Relaxed surfaces of CrSnAsO6 (P42nm)

Miller indices refer to the conventional cell with roughly a = 4.6 Å, c = 9.1 Å. A slab's termination, or an adsorbate's site, needn't be the most stable one. Unless it was free, the lattice is the bulk crystal's, which may come from another functional.

A (110) slab with H2O added as an adsorbate (12 As, 12 Cr, 2 H, 73 O and 12 Sn atoms), relaxed in r2SCAN+U with the first 36 atoms held:
111
Lattice="8.9968 0 0 0 12.8648 0 0 0 23.4284" pbc="T T F"
O 0.164 3.216 5.966
O 2.905 3.216 6.041
O 5.917 3.217 5.978
O 0.165 9.649 5.967
O 2.906 9.649 6.041
O 5.919 9.65 5.979
O 4.649 1.186 7.13
O 1.444 1.257 7.065
As 1.512 3.214 7.093
Sn 7.492 3.214 7.116
O 1.443 5.171 7.071
O 4.648 5.242 7.135
O 4.649 7.618 7.128
O 1.444 7.689 7.064
As 1.514 9.646 7.093
Sn 7.492 9.646 7.118
O 1.445 11.604 7.071
O 4.649 11.675 7.133
O 7.355 1.131 7.181
Cr 4.5 3.214 7.168
O 7.356 5.296 7.183
O 7.355 7.565 7.184
Cr 4.501 9.647 7.167
O 7.357 11.728 7.187
Sn 2.985 -0.001 7.273
Sn 2.984 6.431 7.273
Cr 8.964 6.43 7.313
Cr 8.965 12.862 7.313
As 5.986 6.431 7.439
As 5.986 12.863 7.439
O 0.113 3.212 8.445
O 2.854 3.211 8.43
O 0.114 9.644 8.446
O 2.854 9.643 8.43
O 5.992 3.212 8.649
O 5.992 9.645 8.65
O 0.157 0.026 9.21
O 5.931 0.015 9.161
O 0.127 6.429 9.218
O 5.946 6.434 9.167
O 2.919 0.024 9.3
O 2.918 6.435 9.282
Sn 7.535 0.002 10.417
Cr 8.985 3.23 10.44
O 7.426 4.429 10.446
O 7.441 10.849 10.443
As 1.547 0.002 10.521
O 1.453 1.84 10.51
O 4.598 1.982 10.511
O 7.424 2.029 10.482
Sn 2.968 3.219 10.464
As 5.991 3.225 10.457
O 4.59 4.469 10.465
O 1.454 4.618 10.453
As 1.513 6.436 10.463
Cr 4.466 6.439 10.467
Sn 7.524 6.443 10.474
O 1.451 8.242 10.465
O 4.6 8.399 10.473
O 7.436 8.447 10.468
Sn 2.971 9.652 10.467
As 5.996 9.656 10.464
Cr 8.996 9.651 10.463
O 4.595 10.898 10.461
O 1.455 11.047 10.464
Cr 4.451 12.863 10.502
O 2.916 6.426 11.647
O 0.135 6.418 11.729
O 5.982 12.832 11.723
O 0.113 12.863 11.689
O 2.918 12.858 11.714
O 5.948 6.417 11.78
O 6.002 3.283 12.295
O 6.005 9.658 12.279
O 0.081 3.301 12.458
O 2.85 3.314 12.542
O 0.117 9.637 12.477
O 2.862 9.613 12.5
As 5.996 0.018 13.443
As 5.997 6.449 13.506
Cr 8.969 0.031 13.571
O 4.688 1.224 13.634
Sn 2.992 6.45 13.649
Cr 8.985 6.43 13.636
O 7.372 1.167 13.684
O 1.437 1.34 13.661
As 1.443 3.192 13.718
Cr 4.568 3.208 13.711
O 7.378 7.576 13.732
O 7.379 11.76 13.744
Sn 7.484 3.227 13.83
O 4.655 5.251 13.832
O 7.356 5.307 13.81
O 4.661 7.632 13.807
As 1.517 9.723 13.821
Cr 4.516 9.682 13.755
Sn 7.505 9.673 13.81
O 1.42 11.617 13.761
O 4.693 11.704 13.783
Sn 2.995 0.015 13.897
O 1.478 5.139 13.9
O 1.451 7.678 13.905
O 0.181 3.196 14.942
O 2.9 3.156 14.929
O 2.91 9.736 14.878
O 5.909 3.193 14.969
O 0.178 9.67 14.958
O 5.932 9.655 14.951
H 2.828 2.414 15.569
O 2.904 0.479 15.819
H 3.353 12.73 16.408

A (110) slab with H2O added as an adsorbate (12 As, 12 Cr, 2 H, 73 O and 12 Sn atoms), relaxed in r2SCAN+U with the first 36 atoms held:
111
Lattice="8.9968 0 0 0 12.8648 0 0 0 23.4284" pbc="T T F"
O 0.164 3.216 5.966
O 2.905 3.216 6.041
O 5.917 3.217 5.978
O 0.165 9.649 5.967
O 2.906 9.649 6.041
O 5.919 9.65 5.979
O 4.649 1.186 7.13
O 1.444 1.257 7.065
As 1.512 3.214 7.093
Sn 7.492 3.214 7.116
O 1.443 5.171 7.071
O 4.648 5.242 7.135
O 4.649 7.618 7.128
O 1.444 7.689 7.064
As 1.514 9.646 7.093
Sn 7.492 9.646 7.118
O 1.445 11.604 7.071
O 4.649 11.675 7.133
O 7.355 1.131 7.181
Cr 4.5 3.214 7.168
O 7.356 5.296 7.183
O 7.355 7.565 7.184
Cr 4.501 9.647 7.167
O 7.357 11.728 7.187
Sn 2.985 -0.001 7.273
Sn 2.984 6.431 7.273
Cr 8.964 6.43 7.313
Cr 8.965 12.862 7.313
As 5.986 6.431 7.439
As 5.986 12.863 7.439
O 0.113 3.212 8.445
O 2.854 3.211 8.43
O 0.114 9.644 8.446
O 2.854 9.643 8.43
O 5.992 3.212 8.649
O 5.992 9.645 8.65
O 0.124 6.403 9.219
O 5.943 6.415 9.168
O 0.089 12.86 9.224
O 5.948 12.863 9.173
O 2.917 6.41 9.285
O 2.919 12.854 9.274
As 1.499 0 10.432
O 1.449 1.83 10.425
Cr 0 3.21 10.437
O 1.448 8.226 10.443
O 4.584 8.382 10.44
O 7.435 8.427 10.446
O 4.604 1.972 10.475
O 7.424 2.021 10.489
Sn 2.972 3.206 10.452
As 5.991 3.203 10.456
O 7.423 4.41 10.497
O 4.602 4.455 10.486
O 1.457 4.608 10.47
As 1.511 6.423 10.468
Cr 4.461 6.426 10.469
Sn 7.52 6.425 10.471
Sn 2.965 9.644 10.462
As 5.988 9.633 10.463
Cr 8.992 9.633 10.457
O 7.425 10.827 10.482
O 4.599 10.883 10.484
O 1.443 11.037 10.468
Cr 4.476 12.858 10.506
Sn 7.479 12.846 10.551
O 2.878 0.028 11.618
O 0.153 0.033 11.693
O 0.122 6.416 11.733
O 2.916 6.424 11.659
O 5.917 0.051 11.834
O 5.942 6.428 11.788
O 5.965 3.228 12.324
O 5.98 9.552 12.275
O 0.157 3.216 12.45
O 2.864 3.209 12.503
O 0.128 9.572 12.473
O 2.839 9.558 12.494
As 5.98 6.413 13.512
O 7.437 11.688 13.474
Cr 8.963 6.398 13.64
O 4.546 11.618 13.562
Sn 2.972 12.855 13.617
Cr 8.959 12.856 13.578
O 7.386 1.143 13.712
Cr 4.43 3.173 13.711
Sn 7.522 3.17 13.691
Sn 2.982 6.427 13.667
Cr 4.474 9.656 13.729
As 5.984 12.798 13.693
O 4.584 1.202 13.773
As 1.501 3.192 13.84
O 4.644 5.212 13.829
O 7.324 5.242 13.793
O 7.342 7.536 13.814
As 1.497 9.644 13.828
Sn 7.49 9.652 13.774
O 1.433 11.585 13.817
O 1.442 1.27 13.869
O 1.449 5.143 13.858
O 1.424 7.648 13.914
O 4.661 7.595 13.874
O 0.123 3.221 14.937
O 2.901 3.218 14.889
O 2.891 9.639 14.877
O 5.919 9.813 14.931
O 5.94 3.177 15.024
O 0.148 9.641 14.952
O 6.004 12.656 15.457
H 5.925 2.398 15.597
H 5.933 11.689 15.625

A (110) slab (12 As, 12 Cr, 72 O and 12 Sn atoms, net moment 0.3 μB), relaxed in r2SCAN+U with the first 36 atoms held:
108
Lattice="8.9968 0 0 0 12.8648 0 0 0 23.4284" pbc="T T F"
O 0.164 3.216 5.966
O 2.905 3.216 6.041
O 5.917 3.217 5.978
O 0.165 9.649 5.967
O 2.906 9.649 6.041
O 5.919 9.65 5.979
O 4.649 1.186 7.13
O 1.444 1.257 7.065
As 1.512 3.214 7.093
Sn 7.492 3.214 7.116
O 1.443 5.171 7.071
O 4.648 5.242 7.135
O 4.649 7.618 7.128
O 1.444 7.689 7.064
As 1.514 9.646 7.093
Sn 7.492 9.646 7.118
O 1.445 11.604 7.071
O 4.649 11.675 7.133
O 7.355 1.131 7.181
Cr 4.5 3.214 7.168
O 7.356 5.296 7.183
O 7.355 7.565 7.184
Cr 4.501 9.647 7.167
O 7.357 11.728 7.187
Sn 2.985 -0.001 7.273
Sn 2.984 6.431 7.273
Cr 8.964 6.43 7.313
Cr 8.965 12.862 7.313
As 5.986 6.431 7.439
As 5.986 12.863 7.439
O 0.113 3.212 8.445
O 2.854 3.211 8.43
O 0.114 9.644 8.446
O 2.854 9.643 8.43
O 5.992 3.212 8.649
O 5.992 9.645 8.65
O 0.104 0.006 9.217
O 5.945 0.002 9.172
O 0.123 6.423 9.215
O 5.943 6.43 9.165
O 2.919 0.002 9.276
O 2.914 6.43 9.281
As 1.502 -0.001 10.443
O 1.45 1.829 10.46
O 4.598 1.968 10.473
O 7.429 2.02 10.48
Sn 2.972 3.214 10.465
As 5.989 3.212 10.461
Cr 8.996 3.221 10.452
O 7.427 4.418 10.472
O 4.596 4.464 10.459
O 1.455 4.617 10.453
As 1.51 6.43 10.465
Cr 4.46 6.431 10.464
Sn 7.52 6.432 10.469
O 1.446 8.237 10.454
O 4.59 8.393 10.458
O 7.43 8.44 10.465
Sn 2.965 9.646 10.468
As 5.988 9.647 10.467
Cr 8.991 9.643 10.461
O 7.428 10.843 10.471
O 4.593 10.893 10.469
O 1.445 11.039 10.451
Cr 4.467 12.861 10.496
Sn 7.496 12.861 10.517
O 2.881 0 11.625
O 2.912 6.43 11.649
O 0.145 0.003 11.695
O 0.123 6.42 11.726
O 5.934 0.005 11.826
O 5.941 6.424 11.774
O 5.973 3.232 12.292
O 5.98 9.624 12.282
O 0.141 3.267 12.465
O 2.877 3.273 12.517
O 0.124 9.604 12.474
O 2.845 9.597 12.504
As 5.974 6.428 13.499
Cr 8.959 0.005 13.589
Cr 8.958 6.42 13.633
As 5.988 12.845 13.612
Sn 2.936 12.863 13.632
O 7.468 1.18 13.686
O 4.499 1.258 13.692
Sn 7.501 3.205 13.746
Sn 2.98 6.438 13.657
O 4.513 11.629 13.688
O 7.47 11.696 13.651
O 1.428 1.297 13.848
As 1.498 3.226 13.838
Cr 4.467 3.167 13.773
O 4.635 5.233 13.805
O 7.327 5.28 13.797
O 4.647 7.616 13.825
O 7.34 7.558 13.769
As 1.496 9.641 13.837
Cr 4.473 9.675 13.762
Sn 7.493 9.652 13.784
O 1.445 5.172 13.876
O 1.428 7.67 13.876
O 1.422 11.586 13.857
O 2.906 3.234 14.894
O 5.843 3.179 14.894
O 2.89 9.617 14.89
O 5.895 9.712 14.921
O 0.137 3.255 14.954
O 0.148 9.613 14.961

A (110) slab with NH3 added as an adsorbate (12 As, 12 Cr, 3 H, 1 N, 72 O and 12 Sn atoms), relaxed in r2SCAN+U with the first 36 atoms held:
112
Lattice="8.9968 0 0 0 12.8648 0 0 0 23.4284" pbc="T T F"
O 0.164 3.216 5.966
O 2.905 3.216 6.041
O 5.917 3.217 5.978
O 0.165 9.649 5.967
O 2.906 9.649 6.041
O 5.919 9.65 5.979
O 4.649 1.186 7.13
O 1.444 1.257 7.065
As 1.512 3.214 7.093
Sn 7.492 3.214 7.116
O 1.443 5.171 7.071
O 4.648 5.242 7.135
O 4.649 7.618 7.128
O 1.444 7.689 7.064
As 1.514 9.646 7.093
Sn 7.492 9.646 7.118
O 1.445 11.604 7.071
O 4.649 11.675 7.133
O 7.355 1.131 7.181
Cr 4.5 3.214 7.168
O 7.356 5.296 7.183
O 7.355 7.565 7.184
Cr 4.501 9.647 7.167
O 7.357 11.728 7.187
Sn 2.985 -0.001 7.273
Sn 2.984 6.431 7.273
Cr 8.964 6.43 7.313
Cr 8.965 12.862 7.313
As 5.986 6.431 7.439
As 5.986 12.863 7.439
O 0.113 3.212 8.445
O 2.854 3.211 8.43
O 0.114 9.644 8.446
O 2.854 9.643 8.43
O 5.992 3.212 8.649
O 5.992 9.645 8.65
O 0.148 6.417 9.207
O 5.932 6.422 9.161
O 0.126 12.853 9.217
O 5.945 12.857 9.167
O 2.916 6.416 9.293
O 2.915 12.853 9.283
Sn 7.529 6.424 10.424
O 1.449 1.805 10.45
O 4.592 1.956 10.456
O 7.432 2.001 10.454
Sn 2.968 3.207 10.466
As 5.991 3.202 10.463
Cr 8.989 3.202 10.462
O 7.43 4.405 10.477
O 4.598 4.452 10.489
O 1.451 4.603 10.493
As 1.532 6.426 10.495
Cr 4.453 6.427 10.485
O 1.453 8.245 10.464
O 4.593 8.394 10.464
O 7.436 8.442 10.455
Sn 2.969 9.643 10.469
As 5.992 9.638 10.465
Cr 8.992 9.642 10.464
O 7.432 10.845 10.472
O 4.597 10.892 10.475
O 1.449 11.046 10.472
As 1.51 12.858 10.464
Cr 4.463 12.857 10.466
Sn 7.522 12.855 10.472
O 2.913 -0.001 11.649
O 0.13 0.002 11.727
O 0.116 6.441 11.687
O 2.914 6.436 11.693
O 5.968 6.456 11.728
O 5.944 0.008 11.778
O 5.995 3.162 12.286
O 5.996 9.633 12.286
O 2.853 3.139 12.508
O 0.104 3.151 12.484
O 0.113 9.643 12.488
O 2.856 9.654 12.508
As 5.99 6.417 13.445
As 5.988 12.85 13.504
Cr 8.955 6.413 13.565
Cr 8.974 12.854 13.632
Cr 4.513 3.213 13.74
O 1.413 5.136 13.739
O 4.678 5.222 13.689
O 7.364 5.275 13.686
O 7.363 11.716 13.738
Sn 2.984 12.857 13.652
O 7.351 1.119 13.802
O 4.649 1.177 13.836
As 1.5 3.232 13.81
Sn 7.487 3.204 13.817
Sn 2.986 6.42 13.788
O 7.357 7.546 13.757
O 4.675 7.6 13.791
O 1.417 7.679 13.832
As 1.51 9.607 13.831
Cr 4.507 9.623 13.763
Sn 7.492 9.632 13.813
O 4.65 11.664 13.805
O 1.453 1.257 13.915
O 1.452 11.593 13.884
O 2.897 3.3 14.894
O 2.901 9.574 14.895
O 0.166 3.234 14.967
O 5.911 3.247 14.964
O 0.165 9.633 14.97
O 5.922 9.639 14.964
H 2.979 4.926 15.916
N 3.066 5.959 15.945
H 3.94 6.217 16.392
H 2.303 6.362 16.479

A (110) slab with NH3 added as an adsorbate (12 As, 12 Cr, 3 H, 1 N, 72 O and 12 Sn atoms), relaxed in r2SCAN+U with the first 36 atoms held:
112
Lattice="8.9968 0 0 0 12.8648 0 0 0 23.4284" pbc="T T F"
O 0.164 3.216 5.966
O 2.905 3.216 6.041
O 5.917 3.217 5.978
O 0.165 9.649 5.967
O 2.906 9.649 6.041
O 5.919 9.65 5.979
O 4.649 1.186 7.13
O 1.444 1.257 7.065
As 1.512 3.214 7.093
Sn 7.492 3.214 7.116
O 1.443 5.171 7.071
O 4.648 5.242 7.135
O 4.649 7.618 7.128
O 1.444 7.689 7.064
As 1.514 9.646 7.093
Sn 7.492 9.646 7.118
O 1.445 11.604 7.071
O 4.649 11.675 7.133
O 7.355 1.131 7.181
Cr 4.5 3.214 7.168
O 7.356 5.296 7.183
O 7.355 7.565 7.184
Cr 4.501 9.647 7.167
O 7.357 11.728 7.187
Sn 2.985 -0.001 7.273
Sn 2.984 6.431 7.273
Cr 8.964 6.43 7.313
Cr 8.965 12.862 7.313
As 5.986 6.431 7.439
As 5.986 12.863 7.439
O 0.113 3.212 8.445
O 2.854 3.211 8.43
O 0.114 9.644 8.446
O 2.854 9.643 8.43
O 5.992 3.212 8.649
O 5.992 9.645 8.65
O 0.127 -0.001 9.216
O 5.941 0 9.166
O 0.121 6.431 9.211
O 5.954 6.432 9.166
O 2.912 -0.001 9.285
O 2.897 6.432 9.278
Cr 4.456 6.431 10.442
O 1.448 1.811 10.469
O 4.592 1.963 10.467
O 7.431 2.009 10.47
Sn 2.966 3.215 10.465
As 5.989 3.214 10.463
Cr 8.991 3.213 10.464
O 7.43 4.412 10.472
O 4.593 4.462 10.464
O 1.446 4.606 10.467
As 1.488 6.431 10.477
Sn 7.533 6.43 10.486
O 1.446 8.254 10.469
O 4.593 8.399 10.466
O 7.43 8.448 10.474
Sn 2.966 9.645 10.467
As 5.99 9.646 10.465
Cr 8.99 9.648 10.466
O 4.592 10.897 10.467
O 7.43 10.851 10.468
O 1.449 11.049 10.467
As 1.51 12.863 10.467
Cr 4.459 12.862 10.468
Sn 7.52 12.863 10.466
O 2.916 6.431 11.627
O 0.138 6.43 11.728
O 5.926 6.432 11.746
O 0.126 12.863 11.72
O 2.91 12.863 11.656
O 5.942 12.863 11.772
O 5.986 3.205 12.285
O 5.988 9.655 12.287
O 0.12 3.201 12.496
O 2.86 3.2 12.509
O 0.119 9.658 12.497
O 2.858 9.655 12.51
As 5.98 6.429 13.465
As 5.984 12.862 13.497
Sn 2.99 6.433 13.618
Cr 8.963 12.861 13.62
Sn 2.978 0 13.663
O 7.333 5.29 13.714
O 7.33 7.567 13.732
O 7.355 1.133 13.758
O 4.648 1.184 13.815
As 1.52 3.226 13.838
Cr 4.503 3.212 13.772
Sn 7.488 3.215 13.8
O 1.477 5.159 13.848
O 4.646 5.242 13.791
Cr 8.955 6.43 13.758
O 4.647 7.619 13.794
As 1.519 9.634 13.842
Cr 4.503 9.649 13.773
Sn 7.49 9.643 13.806
O 4.647 11.677 13.812
O 7.354 11.728 13.758
O 1.433 1.261 13.886
O 1.474 7.701 13.86
O 1.437 11.603 13.883
O 2.907 3.203 14.903
O 2.908 9.659 14.904
O 5.928 3.224 14.966
O 0.163 3.263 14.975
O 0.163 9.612 14.976
O 5.925 9.644 14.967
N 8.868 6.367 15.826
H 0.219 5.455 16.117
H 7.93 6.479 16.194
H 0.444 7.11 16.219

A (110) slab with NH3 added as an adsorbate (12 As, 12 Cr, 3 H, 1 N, 72 O and 12 Sn atoms), relaxed in r2SCAN+U with the first 36 atoms held:
112
Lattice="8.9968 0 0 0 12.8648 0 0 0 23.4284" pbc="T T F"
O 0.164 3.216 5.966
O 2.905 3.216 6.041
O 5.917 3.217 5.978
O 0.165 9.649 5.967
O 2.906 9.649 6.041
O 5.919 9.65 5.979
O 4.649 1.186 7.13
O 1.444 1.257 7.065
As 1.512 3.214 7.093
Sn 7.492 3.214 7.116
O 1.443 5.171 7.071
O 4.648 5.242 7.135
O 4.649 7.618 7.128
O 1.444 7.689 7.064
As 1.514 9.646 7.093
Sn 7.492 9.646 7.118
O 1.445 11.604 7.071
O 4.649 11.675 7.133
O 7.355 1.131 7.181
Cr 4.5 3.214 7.168
O 7.356 5.296 7.183
O 7.355 7.565 7.184
Cr 4.501 9.647 7.167
O 7.357 11.728 7.187
Sn 2.985 -0.001 7.273
Sn 2.984 6.431 7.273
Cr 8.964 6.43 7.313
Cr 8.965 12.862 7.313
As 5.986 6.431 7.439
As 5.986 12.863 7.439
O 0.113 3.212 8.445
O 2.854 3.211 8.43
O 0.114 9.644 8.446
O 2.854 9.643 8.43
O 5.992 3.212 8.649
O 5.992 9.645 8.65
O 0.085 0.019 9.222
O 5.948 0.012 9.175
O 0.125 6.43 9.217
O 5.943 6.433 9.167
O 2.923 0.015 9.272
O 2.916 6.438 9.284
As 1.497 0.002 10.42
Cr 0.002 3.226 10.437
O 1.458 4.62 10.442
O 1.442 11.044 10.432
O 1.45 1.834 10.454
O 4.609 1.981 10.498
O 7.422 2.034 10.505
Sn 2.973 3.215 10.452
As 5.991 3.223 10.457
O 7.428 4.426 10.472
O 4.597 4.468 10.459
As 1.511 6.433 10.466
Cr 4.461 6.437 10.468
Sn 7.52 6.441 10.469
O 1.447 8.24 10.471
O 4.588 8.396 10.468
O 7.431 8.444 10.471
Sn 2.964 9.653 10.464
As 5.988 9.655 10.467
Cr 8.99 9.65 10.459
O 7.429 10.846 10.465
O 4.593 10.896 10.462
Cr 4.481 12.863 10.509
Sn 7.473 0.001 10.555
O 2.879 12.862 11.608
O 0.153 0.005 11.685
O 0.123 6.413 11.728
O 2.915 6.422 11.657
O 5.942 6.411 11.783
O 5.919 12.85 11.86
O 5.968 3.288 12.313
O 5.982 9.631 12.28
O 0.161 3.279 12.449
O 2.863 3.279 12.499
O 0.12 9.638 12.479
O 2.84 9.641 12.5
As 5.981 6.441 13.507
Sn 2.965 0.009 13.595
Cr 8.972 0.024 13.562
O 7.422 1.193 13.59
Cr 8.962 6.426 13.633
As 5.987 0.019 13.734
O 4.553 1.25 13.668
Cr 4.433 3.209 13.705
Sn 7.524 3.214 13.691
Sn 2.983 6.447 13.664
O 7.432 11.74 13.67
O 1.446 1.304 13.823
As 1.504 3.226 13.833
O 7.324 5.276 13.829
O 4.652 7.624 13.817
O 7.351 7.563 13.758
As 1.498 9.666 13.834
Cr 4.481 9.68 13.754
Sn 7.486 9.68 13.789
O 4.567 11.674 13.754
O 1.448 5.176 13.89
O 4.651 5.243 13.867
O 1.426 7.68 13.87
O 1.433 11.616 13.864
O 0.129 3.231 14.936
O 2.902 3.227 14.885
O 2.888 9.634 14.889
O 5.917 9.717 14.942
O 5.944 3.125 15.009
O 0.152 9.643 14.961
H 5.94 2.255 15.469
N 6.017 0.251 15.589
H 6.852 12.657 15.946
H 5.249 12.58 15.985

A (110) slab (12 As, 12 Cr, 72 O and 12 Sn atoms), relaxed in r2SCAN+U with the first 36 atoms held:
108
Lattice="8.9968 0 0 0 12.8648 0 0 0 23.4284" pbc="T T F"
O 0.164 3.216 5.966
O 2.905 3.216 6.041
O 5.917 3.217 5.978
O 0.165 9.649 5.967
O 2.906 9.649 6.041
O 5.919 9.65 5.979
O 4.649 1.186 7.13
O 1.444 1.257 7.065
As 1.512 3.214 7.093
Sn 7.492 3.214 7.116
O 1.443 5.171 7.071
O 4.648 5.242 7.135
O 4.649 7.618 7.128
O 1.444 7.689 7.064
As 1.514 9.646 7.093
Sn 7.492 9.646 7.118
O 1.445 11.604 7.071
O 4.649 11.675 7.133
O 7.355 1.131 7.181
Cr 4.5 3.214 7.168
O 7.356 5.296 7.183
O 7.355 7.565 7.184
Cr 4.501 9.647 7.167
O 7.357 11.728 7.187
Sn 2.985 -0.001 7.273
Sn 2.984 6.431 7.273
Cr 8.964 6.43 7.313
Cr 8.965 12.862 7.313
As 5.986 6.431 7.439
As 5.986 12.863 7.439
O 0.113 3.212 8.445
O 2.854 3.211 8.43
O 0.114 9.644 8.446
O 2.854 9.643 8.43
O 5.992 3.212 8.649
O 5.992 9.645 8.65
O 0.126 0 9.214
O 5.943 0.001 9.165
O 0.127 6.433 9.215
O 5.943 6.432 9.165
O 2.912 0.001 9.282
O 2.912 6.433 9.282
As 1.51 -0.001 10.466
Sn 7.521 -0.001 10.467
O 1.448 1.814 10.469
O 4.594 1.964 10.468
O 7.433 2.012 10.468
Sn 2.968 3.214 10.467
As 5.991 3.215 10.466
Cr 8.99 3.216 10.466
O 7.432 4.418 10.463
O 4.593 4.465 10.463
O 1.448 4.616 10.463
As 1.51 6.431 10.466
Cr 4.46 6.431 10.466
Sn 7.521 6.431 10.467
O 1.448 8.246 10.47
O 4.594 8.397 10.469
O 7.433 8.445 10.469
Sn 2.968 9.647 10.467
As 5.991 9.647 10.466
Cr 8.991 9.648 10.467
O 4.593 10.897 10.464
O 7.432 10.85 10.463
O 1.449 11.049 10.463
Cr 4.46 12.863 10.465
O 2.912 6.43 11.649
O 2.912 12.863 11.649
O 0.127 6.429 11.718
O 0.127 12.862 11.718
O 5.942 6.428 11.767
O 5.942 12.86 11.767
O 5.992 3.219 12.282
O 5.992 9.652 12.282
O 0.114 3.219 12.487
O 2.854 3.218 12.503
O 0.113 9.652 12.488
O 2.854 9.651 12.504
As 5.985 0.001 13.492
As 5.987 6.433 13.493
Cr 8.963 0 13.619
Cr 8.964 6.433 13.62
Sn 2.984 -0.001 13.658
O 7.355 1.137 13.741
Sn 2.984 6.433 13.658
O 7.356 7.568 13.743
O 4.649 1.188 13.802
As 1.512 3.217 13.84
Cr 4.5 3.216 13.767
Sn 7.491 3.218 13.815
O 4.649 5.246 13.805
O 7.356 5.3 13.753
O 4.648 7.621 13.8
As 1.512 9.65 13.84
Cr 4.5 9.648 13.766
Sn 7.491 9.65 13.815
O 4.648 11.678 13.803
O 7.355 11.732 13.755
O 1.444 1.26 13.862
O 1.443 5.175 13.867
O 1.444 7.692 13.863
O 1.442 11.607 13.866
O 2.905 3.217 14.891
O 2.905 9.649 14.892
O 0.164 3.217 14.966
O 5.918 3.217 14.955
O 0.164 9.648 14.967
O 5.918 9.647 14.955
